Relaxed structures: F-43m ZnS(111)A on P-3m1 SnS2(0001)

4 cells of ZnS(111)A on 4 of SnS2(0001), with [1-10] along [11-20]; the film is strained by −3.5% and −3.5% in the plane and +2.4% along its normal. The learned potential PET-MAD placed the film on the substrate, for up to three pairs of terminations. DFT then relaxed up to 6 Å on each side of the interface, with the rest of the substrate held and the rest of the film rigid, and the same atoms of each slab alone.

The interface (64 S, 16 Sn and 32 Zn atoms), relaxed in r2SCAN+rVV10:
112
Lattice="7.3279 0 0 -3.6639 6.3461 0 0 0 60.48" pbc="T T F"
S 1.834 1.06 6.739
S 5.498 1.06 6.739
S 0.002 4.234 6.739
S 3.666 4.234 6.739
Sn 0.002 0.003 8.203
Sn 3.666 0.003 8.203
Sn -1.83 3.176 8.203
Sn 1.834 3.176 8.203
S 0 2.118 9.666
S 3.664 2.118 9.666
S -1.832 5.291 9.666
S 1.832 5.291 9.666
S 1.832 1.058 12.664
S 5.496 1.058 12.664
S 0 4.231 12.664
S 3.664 4.231 12.664
Sn 0 0 14.127
Sn 3.664 0 14.127
Sn -1.832 3.173 14.127
Sn 1.832 3.173 14.127
S 0 2.115 15.591
S 3.664 2.115 15.591
S -1.832 5.288 15.591
S 1.832 5.288 15.591
S 1.832 1.058 18.592
S 5.496 1.058 18.592
S 0 4.231 18.592
S 3.664 4.231 18.592
Sn 0 0 20.055
Sn 3.664 0 20.055
Sn -1.832 3.173 20.055
Sn 1.832 3.173 20.055
S 0 2.115 21.519
S 3.664 2.115 21.519
S -1.832 5.288 21.519
S 1.832 5.288 21.519
S 1.832 1.052 24.491
S 5.504 1.052 24.49
S 0.004 4.229 24.533
S 3.668 4.233 24.492
Sn -3.657 6.342 25.939
Sn 3.672 0.02 25.962
Sn 1.861 3.156 25.963
Sn 5.483 3.155 25.962
S 0.011 2.104 27.434
S 3.674 2.108 27.447
S -1.825 5.285 27.433
S 1.846 5.284 27.433
Zn 0.015 1.987 30.078
Zn -1.917 5.34 30.07
Zn 1.952 5.343 30.078
S 2.03 1.157 30.454
S 5.325 1.159 30.454
S 3.679 4.013 30.453
S 0.015 4.224 30.525
Zn 1.856 1.053 32.744
Zn 5.506 1.052 32.743
Zn 3.681 4.214 32.744
Zn 0.017 4.222 32.856
S -3.647 6.337 33.638
S 3.681 0.004 33.669
S 1.86 3.158 33.669
S 5.502 3.158 33.669
Zn -1.814 3.164 35.965
Zn 1.85 3.164 35.965
Zn -3.646 6.337 35.965
Zn 0.018 6.337 35.965
S 0.018 2.107 36.827
S 3.682 2.107 36.827
S -1.814 5.28 36.827
S 1.85 5.28 36.827
Zn 0.018 2.107 39.139
Zn 3.682 2.107 39.139
Zn -1.814 5.28 39.139
Zn 1.85 5.28 39.139
S 1.85 1.049 40.001
S 5.514 1.049 40.001
S 0.018 4.222 40.001
S 3.682 4.222 40.001
Zn 1.85 1.049 42.313
Zn 5.514 1.049 42.313
Zn 0.018 4.222 42.313
Zn 3.682 4.222 42.313
S -1.814 3.164 43.175
S 1.85 3.164 43.175
S -3.646 6.337 43.175
S 0.018 6.337 43.175
Zn -1.814 3.164 45.488
Zn 1.85 3.164 45.488
Zn -3.646 6.337 45.488
Zn 0.018 6.337 45.488
S 0.018 2.107 46.35
S 3.682 2.107 46.35
S -1.814 5.28 46.35
S 1.85 5.28 46.35
Zn -0.071 2.158 48.654
Zn 3.771 2.159 48.652
Zn -1.813 5.177 48.652
Zn 1.849 5.28 48.7
S 1.852 1.049 49.178
S 5.512 1.046 49.623
S 0.019 4.223 49.621
S 3.678 4.226 49.621
Zn 1.86 1.046 51.353
Zn 5.516 1.184 52.009
Zn -0.098 4.159 52.008
Zn 3.799 4.155 52.01
S 0.092 0.033 52.681
S 3.611 0.037 52.685
S 1.847 3.078 52.678
S -1.813 3.164 53.045
Zn 1.844 1.054 53.755

The strained slab of F-43m ZnS(111)A alone (32 S and 32 Zn atoms), relaxed in r2SCAN+rVV10:
64
Lattice="7.3279 0 0 -3.6639 6.3461 0 0 0 38.4" pbc="T T F"
Zn 0.018 1.969 7.48
Zn -1.938 5.357 7.48
Zn 1.976 5.359 7.481
S 2.051 1.17 7.6
S 5.312 1.171 7.597
S 3.682 3.996 7.596
S 0.018 4.228 7.671
Zn 1.868 1.06 9.914
Zn 5.503 1.06 9.912
Zn 3.686 4.206 9.911
Zn 0.022 4.225 10.031
S 3.686 0.006 10.831
S -1.82 3.161 10.83
S 1.863 3.16 10.83
S -3.643 6.338 10.791
Zn -1.81 3.164 13.13
Zn 1.854 3.164 13.13
Zn -3.642 6.337 13.13
Zn 0.022 6.337 13.13
S 0.022 2.106 13.992
S 3.686 2.106 13.992
S -1.81 5.279 13.992
S 1.854 5.279 13.992
Zn 0.022 2.106 16.304
Zn 3.686 2.106 16.304
Zn -1.81 5.279 16.304
Zn 1.854 5.279 16.304
S 1.854 1.048 17.166
S 5.518 1.048 17.166
S 0.022 4.221 17.166
S 3.686 4.221 17.166
Zn 1.854 1.048 19.479
Zn 5.518 1.048 19.479
Zn 0.022 4.221 19.479
Zn 3.686 4.221 19.479
S -1.81 3.164 20.341
S 1.854 3.164 20.341
S -3.642 6.337 20.341
S 0.022 6.337 20.341
Zn -1.81 3.164 22.653
Zn 1.854 3.164 22.653
Zn -3.642 6.337 22.653
Zn 0.022 6.337 22.653
S 0.022 2.106 23.515
S 3.686 2.106 23.515
S -1.81 5.279 23.515
S 1.854 5.279 23.515
Zn -0.067 2.158 25.82
Zn 3.775 2.159 25.817
Zn -1.81 5.177 25.817
Zn 1.853 5.28 25.866
S 1.856 1.049 26.344
S 5.516 1.046 26.788
S 0.023 4.223 26.786
S 3.682 4.226 26.787
Zn 1.864 1.045 28.519
Zn 5.52 1.183 29.174
Zn -0.094 4.159 29.174
Zn 3.803 4.155 29.176
S 0.096 0.033 29.846
S 1.851 3.078 29.843
S 3.615 0.037 29.85
S -1.81 3.163 30.21
Zn 1.848 1.053 30.92

The interface (64 S, 16 Sn and 32 Zn atoms), relaxed in r2SCAN+rVV10:
112
Lattice="7.3279 0 0 -3.6639 6.3461 0 0 0 60.48" pbc="T T F"
S 1.834 1.06 7.096
S 5.498 1.06 7.096
S 0.002 4.234 7.096
S 3.666 4.234 7.096
Sn 0.002 0.003 8.56
Sn 3.666 0.003 8.56
Sn -1.83 3.176 8.56
Sn 1.834 3.176 8.56
S 0 2.118 10.023
S 3.664 2.118 10.023
S -1.832 5.291 10.023
S 1.832 5.291 10.023
S 1.832 1.058 13.021
S 5.496 1.058 13.021
S 0 4.231 13.021
S 3.664 4.231 13.021
Sn 0 0 14.484
Sn 3.664 0 14.484
Sn -1.832 3.173 14.484
Sn 1.832 3.173 14.484
S 0 2.115 15.948
S 3.664 2.115 15.948
S -1.832 5.288 15.948
S 1.832 5.288 15.948
S 1.832 1.058 18.949
S 5.496 1.058 18.949
S 0 4.231 18.949
S 3.664 4.231 18.949
Sn 0 0 20.412
Sn 3.664 0 20.412
Sn -1.832 3.173 20.412
Sn 1.832 3.173 20.412
S 0 2.115 21.876
S 3.664 2.115 21.876
S -1.832 5.288 21.876
S 1.832 5.288 21.876
S 5.41 1.031 24.795
S 0.098 4.228 24.803
S 3.5 4.268 24.835
S 1.775 1.019 24.914
Sn 7.215 0.013 26.227
Sn 5.486 3.186 26.249
Sn -0.02 6.318 26.242
Sn 1.797 3.172 26.396
S -0.006 1.968 27.873
S 3.535 1.997 27.894
S 1.796 5.337 27.864
S -0.852 5 28.235
S -2.891 5.106 28.317
Zn -0.605 2.363 30.144
Zn 3.07 2.294 30.178
Zn 1.078 5.514 30.195
Zn -2.659 5.585 30.59
S 1.238 3.393 31.035
S 4.877 3.371 31.132
S 2.954 0.238 31.185
S 6.487 0.322 31.202
Zn 1.19 3.412 33.377
Zn 4.856 3.392 33.443
Zn 2.988 0.239 33.484
Zn 6.627 0.252 33.504
S 1.151 1.312 34.306
S 4.803 1.303 34.348
S -0.638 4.454 34.298
S 3.013 4.459 34.294
Zn 1.165 1.296 36.625
Zn 4.829 1.296 36.625
Zn -0.667 4.469 36.625
Zn 2.997 4.469 36.625
S -0.667 2.354 37.487
S 2.997 2.354 37.487
S -2.499 5.527 37.487
S 1.165 5.527 37.487
Zn -0.667 2.354 39.799
Zn 2.997 2.354 39.799
Zn -2.499 5.527 39.799
Zn 1.165 5.527 39.799
S 2.997 0.238 40.662
S 6.661 0.238 40.662
S 1.165 3.411 40.662
S 4.829 3.411 40.662
Zn 2.997 0.238 42.974
Zn 6.661 0.238 42.974
Zn 1.165 3.411 42.974
Zn 4.829 3.411 42.974
S 1.165 1.296 43.836
S 4.829 1.296 43.836
S -0.667 4.469 43.836
S 2.997 4.469 43.836
Zn 1.165 1.296 46.148
Zn 4.829 1.296 46.148
Zn -0.667 4.469 46.148
Zn 2.997 4.469 46.148
S -0.667 2.354 47.01
S 2.997 2.354 47.01
S -2.499 5.527 47.01
S 1.165 5.527 47.01
Zn -0.651 2.361 49.321
Zn 2.981 2.36 49.321
Zn -2.501 5.524 49.324
Zn 1.164 5.509 49.322
S 3.01 0.244 50.192
S 6.646 0.246 50.194
S 1.165 3.41 50.165
S 4.828 3.391 50.19
Zn 2.654 0.04 52.454
Zn 6.995 0.044 52.454
Zn 1.163 3.413 52.49
Zn 4.826 3.801 52.451
S 1.162 1.344 53.453
S -0.628 4.442 53.458
S 2.956 4.447 53.453

The strained slab of F-43m ZnS(111)A alone (32 S and 32 Zn atoms), relaxed in r2SCAN+rVV10:
64
Lattice="7.3279 0 0 -3.6639 6.3461 0 0 0 38.4" pbc="T T F"
S 3.007 4.452 6.758
Zn 3.008 2.58 8.23
Zn -2.7 5.388 8.231
Zn 1.387 5.388 8.231
S 3.007 0.221 8.737
Zn -0.656 2.338 9.184
S 6.672 0.177 9.464
S 1.215 3.417 9.464
S 4.8 3.417 9.465
Zn 3.007 0.221 11.236
Zn 6.671 0.234 11.757
Zn 1.164 3.388 11.757
Zn 4.849 3.388 11.758
S 1.255 1.232 12.462
S 4.759 1.232 12.462
S -0.657 4.544 12.462
S 3.007 4.452 12.544
Zn 1.173 1.277 14.798
Zn 4.837 1.277 14.798
Zn -0.659 4.45 14.798
Zn 3.005 4.45 14.798
S -0.659 2.335 15.66
S 3.005 2.335 15.66
S -2.491 5.508 15.66
S 1.173 5.508 15.66
Zn -0.659 2.335 17.972
Zn 3.005 2.335 17.972
Zn -2.491 5.508 17.972
Zn 1.173 5.508 17.972
S 3.005 0.219 18.834
S 6.669 0.219 18.834
S 1.173 3.393 18.834
S 4.837 3.393 18.834
Zn 3.005 0.219 21.146
Zn 6.669 0.219 21.146
Zn 1.173 3.393 21.146
Zn 4.837 3.393 21.146
S 1.173 1.277 22.009
S 4.837 1.277 22.009
S -0.659 4.45 22.009
S 3.005 4.45 22.009
Zn 1.173 1.277 24.321
Zn 4.837 1.277 24.321
Zn -0.659 4.45 24.321
Zn 3.005 4.45 24.321
S -0.659 2.335 25.183
S 3.005 2.335 25.183
S -2.491 5.508 25.183
S 1.173 5.508 25.183
Zn -0.644 2.342 27.493
Zn 2.989 2.341 27.493
Zn -2.493 5.505 27.496
Zn 1.172 5.49 27.495
S 1.173 3.391 28.337
S 3.018 0.226 28.364
S 6.654 0.227 28.366
S 4.836 3.372 28.363
Zn 2.662 0.021 30.627
Zn 7.003 0.025 30.626
Zn 4.834 3.782 30.624
Zn 1.171 3.394 30.663
S 1.17 1.325 31.626
S -0.62 4.424 31.63
S 2.964 4.428 31.626
